Relaxed structures: P-3m1 ZrTe2(0001) on Imma Zn2SnO4(011) [spinel (111)]

9 cells of ZrTe2(0001) on 4 of Zn2SnO4(011), with [2-1-10] along [100]; the film is strained by +3.0% and +0.0% in the plane and −1.8% along its normal. The learned potential PET-MAD placed the film on the substrate, for up to three pairs of terminations. DFT then relaxed up to 6 Å on each side of the interface, with the rest of the substrate held and the rest of the film rigid, and the same atoms of each slab alone.

The interface (O160Sn40Te36Zn80Zr18), relaxed in r2SCAN+rVV10:
334
Lattice="-11.9688 0 0 -5.9844 -10.6713 0 0 0 51.2" pbc="T T F"
O -16.812 -8.842 6.626
O -10.828 -8.842 6.626
O -13.744 -7.705 6.624
O -7.76 -7.705 6.624
O -10.12 -3.507 6.624
O -4.135 -3.507 6.624
O -13.185 -2.37 6.626
O -7.201 -2.37 6.626
Zn -15.127 -8.686 7.322
Zn -9.142 -8.686 7.322
Zn -11.803 -3.354 7.32
Zn -5.819 -3.354 7.32
Sn -12.11 -7.814 7.648
Sn -6.126 -7.814 7.648
Sn -8.835 -2.48 7.648
Sn -2.851 -2.48 7.648
Zn -14.993 -5.703 8.618
Zn -9.008 -5.703 8.618
Zn -11.935 -0.367 8.619
Zn -5.951 -0.367 8.619
O -10.678 -6.665 8.855
O -4.694 -6.665 8.855
O -10.266 -1.33 8.854
O -4.282 -1.33 8.854
O -13.363 -6.635 9.086
O -7.379 -6.635 9.086
O -7.583 -1.298 9.086
O -1.599 -1.298 9.086
O -15.02 -9.27 9.237
O -9.036 -9.27 9.237
O -12.089 -9.204 9.158
O -6.104 -9.204 9.158
O -11.914 -3.935 9.237
O -8.864 -3.869 9.158
O -5.93 -3.935 9.237
O -2.88 -3.869 9.158
Sn -11.966 -5.705 10.241
Sn -5.982 -5.705 10.241
Sn -8.979 -0.369 10.24
Sn -2.994 -0.369 10.24
Zn -16.527 -8.41 10.319
Zn -10.542 -8.41 10.319
Zn -10.406 -3.073 10.319
Zn -4.422 -3.073 10.319
Zn -13.503 -8.348 10.351
Zn -7.518 -8.348 10.351
Zn -13.43 -3.013 10.351
Zn -7.446 -3.013 10.351
O -11.95 -7.408 11.396
O -5.966 -7.408 11.396
O -8.998 -2.072 11.395
O -3.013 -2.072 11.395
O -16.37 -10.154 11.539
O -10.386 -10.154 11.539
O -10.56 -4.819 11.54
O -4.576 -4.819 11.54
O -13.575 -10.144 11.563
O -7.591 -10.144 11.563
O -14.992 -7.631 11.562
O -9.008 -7.631 11.562
O -13.355 -4.809 11.564
O -7.371 -4.809 11.564
O -11.942 -2.295 11.563
O -5.958 -2.295 11.563
Zn -14.961 -5.808 12.271
Zn -8.977 -5.808 12.271
Zn -11.969 -0.472 12.271
Zn -5.984 -0.472 12.271
Sn -14.961 -9.241 12.822
Sn -8.977 -9.241 12.822
Sn -11.969 -3.905 12.822
Sn -5.984 -3.905 12.822
Zn -11.969 -7.338 13.373
Zn -5.984 -7.338 13.373
Zn -8.977 -2.003 13.373
Zn -2.992 -2.003 13.373
O -16.36 -8.334 14.091
O -13.562 -8.334 14.091
O -10.376 -8.334 14.091
O -7.577 -8.334 14.091
O -11.969 -5.497 14.099
O -5.984 -5.497 14.099
O -13.368 -2.999 14.091
O -10.57 -2.999 14.091
O -7.384 -2.999 14.091
O -4.585 -2.999 14.091
O -8.977 -0.162 14.099
O -2.992 -0.162 14.099
O -14.961 -5.703 14.247
O -8.977 -5.703 14.247
O -11.969 -0.368 14.247
O -5.984 -0.368 14.247
Zn -16.457 -10.086 15.352
Zn -13.465 -10.086 15.352
Zn -10.473 -10.086 15.352
Zn -7.481 -10.086 15.352
Sn -14.961 -7.419 15.352
Sn -8.977 -7.419 15.352
Zn -13.465 -4.751 15.352
Zn -10.473 -4.751 15.352
Zn -7.481 -4.751 15.352
Zn -4.488 -4.751 15.352
Sn -11.969 -2.083 15.352
Sn -5.984 -2.083 15.352
O -14.961 -9.134 16.458
O -8.977 -9.134 16.458
O -11.969 -3.799 16.458
O -5.984 -3.799 16.458
O -11.969 -9.34 16.606
O -5.984 -9.34 16.606
O -13.562 -6.503 16.614
O -10.376 -6.503 16.614
O -7.577 -6.503 16.614
O -4.391 -6.503 16.614
O -8.977 -4.005 16.606
O -2.992 -4.005 16.606
O -10.57 -1.167 16.614
O -7.384 -1.167 16.614
O -4.585 -1.167 16.614
O -1.399 -1.167 16.614
Zn -11.969 -7.499 17.332
Zn -5.984 -7.499 17.332
Zn -8.977 -2.164 17.332
Zn -2.992 -2.164 17.332
Sn -14.961 -5.597 17.883
Sn -8.977 -5.597 17.883
Sn -11.969 -0.261 17.883
Sn -5.984 -0.261 17.883
Zn -14.961 -9.03 18.434
Zn -8.977 -9.03 18.434
Zn -11.969 -3.694 18.434
Zn -5.984 -3.694 18.434
O -16.554 -10.026 19.151
O -13.368 -10.026 19.151
O -10.57 -10.026 19.151
O -7.384 -10.026 19.151
O -14.961 -7.189 19.159
O -8.977 -7.189 19.159
O -13.562 -4.69 19.151
O -10.376 -4.69 19.151
O -7.577 -4.69 19.151
O -4.391 -4.69 19.151
O -11.969 -1.853 19.159
O -5.984 -1.853 19.159
O -11.969 -7.395 19.308
O -5.984 -7.395 19.308
O -8.977 -2.059 19.308
O -2.992 -2.059 19.308
Sn -11.969 -9.11 20.413
Sn -5.984 -9.11 20.413
Zn -13.465 -6.442 20.413
Zn -10.473 -6.442 20.413
Zn -7.481 -6.442 20.413
Zn -4.488 -6.442 20.413
Sn -8.977 -3.775 20.413
Sn -2.992 -3.775 20.413
Zn -10.473 -1.107 20.413
Zn -7.481 -1.107 20.413
Zn -4.488 -1.107 20.413
Zn -1.496 -1.107 20.413
O -14.961 -5.49 21.518
O -8.977 -5.49 21.518
O -11.969 -0.154 21.518
O -5.984 -0.154 21.518
O -16.554 -8.195 21.675
O -13.368 -8.195 21.675
O -10.57 -8.195 21.675
O -7.384 -8.195 21.675
O -11.969 -5.696 21.666
O -5.984 -5.696 21.666
O -13.562 -2.859 21.675
O -10.376 -2.859 21.675
O -7.578 -2.859 21.675
O -4.391 -2.859 21.675
O -8.977 -0.36 21.666
O -2.992 -0.36 21.666
Zn -14.961 -9.191 22.392
Zn -8.977 -9.191 22.392
Zn -11.969 -3.855 22.392
Zn -5.984 -3.855 22.392
Sn -11.969 -7.288 22.943
Sn -5.984 -7.288 22.943
Sn -8.977 -1.953 22.943
Sn -2.992 -1.953 22.943
Zn -14.961 -5.386 23.494
Zn -8.977 -5.386 23.494
Zn -11.969 -0.05 23.494
Zn -5.984 -0.05 23.494
O -11.969 -8.88 24.22
O -5.984 -8.88 24.22
O -13.368 -6.382 24.212
O -10.57 -6.382 24.212
O -7.384 -6.382 24.212
O -4.585 -6.382 24.212
O -8.977 -3.545 24.22
O -2.992 -3.545 24.22
O -10.376 -1.046 24.212
O -7.578 -1.046 24.212
O -4.391 -1.046 24.212
O -1.593 -1.046 24.212
O -14.961 -9.086 24.368
O -8.977 -9.086 24.368
O -11.969 -3.751 24.368
O -5.984 -3.751 24.368
Zn -16.457 -8.134 25.473
Zn -13.465 -8.134 25.473
Zn -10.473 -8.134 25.473
Zn -7.481 -8.134 25.473
Sn -11.969 -5.466 25.473
Sn -5.984 -5.466 25.473
Zn -13.465 -2.798 25.473
Zn -10.473 -2.798 25.473
Zn -7.481 -2.798 25.473
Zn -4.488 -2.798 25.473
Sn -8.977 -0.131 25.473
Sn -2.992 -0.131 25.473
O -11.981 -7.175 26.576
O -5.998 -7.174 26.576
O -8.99 -1.84 26.574
O -3.006 -1.839 26.577
O -16.325 -9.87 26.723
O -13.571 -9.887 26.734
O -10.338 -9.872 26.727
O -7.585 -9.892 26.739
O -14.945 -7.443 26.73
O -8.961 -7.447 26.734
O -10.581 -4.556 26.741
O -4.595 -4.556 26.74
O -13.332 -4.538 26.729
O -7.345 -4.539 26.732
O -11.955 -2.111 26.728
O -5.97 -2.114 26.73
Zn -14.948 -5.564 27.292
Zn -8.963 -5.567 27.291
Zn -11.955 -0.232 27.281
Zn -5.972 -0.232 27.277
Sn -14.948 -9.006 28.053
Sn -8.958 -9.012 28.061
Sn -11.956 -3.67 28.058
Sn -5.965 -3.673 28.061
Zn -12.069 -7.045 28.536
Zn -6.096 -7.041 28.539
Zn -9.081 -1.713 28.535
Zn -3.096 -1.709 28.541
O -16.45 -8.014 29.208
O -10.463 -8.025 29.218
O -14.792 -5.46 29.177
O -8.796 -5.468 29.177
O -13.453 -2.684 29.222
O -7.467 -2.686 29.219
O -11.749 -0.154 29.162
O -5.79 -0.146 29.158
O -14.916 -10.582 29.37
O -8.946 -10.579 29.391
O -13.58 -8.072 29.395
O -7.596 -8.079 29.401
O -11.951 -5.244 29.387
O -5.959 -5.241 29.399
O -10.582 -2.753 29.394
O -4.596 -2.749 29.404
Sn -15.105 -7.003 30.431
Sn -9.117 -7.011 30.437
Sn -12.105 -1.664 30.436
Sn -6.118 -1.663 30.432
Zn -16.694 -9.734 30.478
Zn -10.696 -9.733 30.49
Zn -13.678 -4.406 30.495
Zn -7.695 -4.401 30.484
Zn -13.69 -9.744 30.782
Zn -10.695 -4.409 30.793
Zn -4.71 -4.41 30.828
Zn -7.735 -9.748 30.852
O -15.251 -8.733 31.479
O -9.261 -8.715 31.517
O -12.232 -3.368 31.507
O -6.262 -3.363 31.513
O -9.262 -5.388 31.643
O -6.232 -0.002 31.617
O -0.28 -0.025 31.629
O -3.245 -5.386 31.655
Te -6.862 -8.009 34.316
Te -2.89 -0.917 34.305
Te -14.834 -8.021 34.426
Te -10.875 -8.014 34.355
Te -12.847 -4.49 34.392
Te -4.894 -4.466 34.397
Te -8.842 -4.435 34.423
Te -10.823 -0.931 34.367
Te -6.89 -0.947 34.427
Zr -14.842 -10.379 36.145
Zr -10.866 -10.375 36.088
Zr -6.863 -10.381 36.053
Zr -8.87 -6.815 36.089
Zr -4.865 -6.82 36.119
Zr -10.856 -3.271 36.138
Zr -2.876 -3.275 36.095
Zr -12.854 -6.82 36.153
Zr -6.869 -3.264 36.194
Te -16.874 -9.188 37.842
Te -8.853 -9.185 37.806
Te -12.866 -2.04 37.829
Te -12.835 -9.189 37.873
Te -6.876 -5.654 37.87
Te -14.858 -5.606 37.87
Te -10.843 -5.629 37.871
Te -8.882 -2.058 37.904
Te -4.843 -2.045 37.86
Te -14.847 -7.985 41.074
Te -10.857 -7.985 41.074
Te -6.868 -7.985 41.074
Te -12.852 -4.428 41.074
Te -8.863 -4.428 41.074
Te -4.873 -4.428 41.074
Te -10.857 -0.871 41.074
Te -6.868 -0.871 41.074
Te -2.878 -0.871 41.074
Zr -14.85 -10.335 42.81
Zr -10.86 -10.335 42.81
Zr -6.871 -10.335 42.81
Zr -12.855 -6.777 42.81
Zr -8.866 -6.777 42.81
Zr -4.876 -6.777 42.81
Zr -10.86 -3.22 42.81
Zr -6.871 -3.22 42.81
Zr -2.881 -3.22 42.81
Te -16.841 -9.138 44.55
Te -12.851 -9.138 44.55
Te -8.862 -9.138 44.55
Te -14.846 -5.581 44.55
Te -10.857 -5.581 44.55
Te -6.867 -5.581 44.55
Te -12.851 -2.024 44.55
Te -8.862 -2.024 44.55
Te -4.872 -2.024 44.55
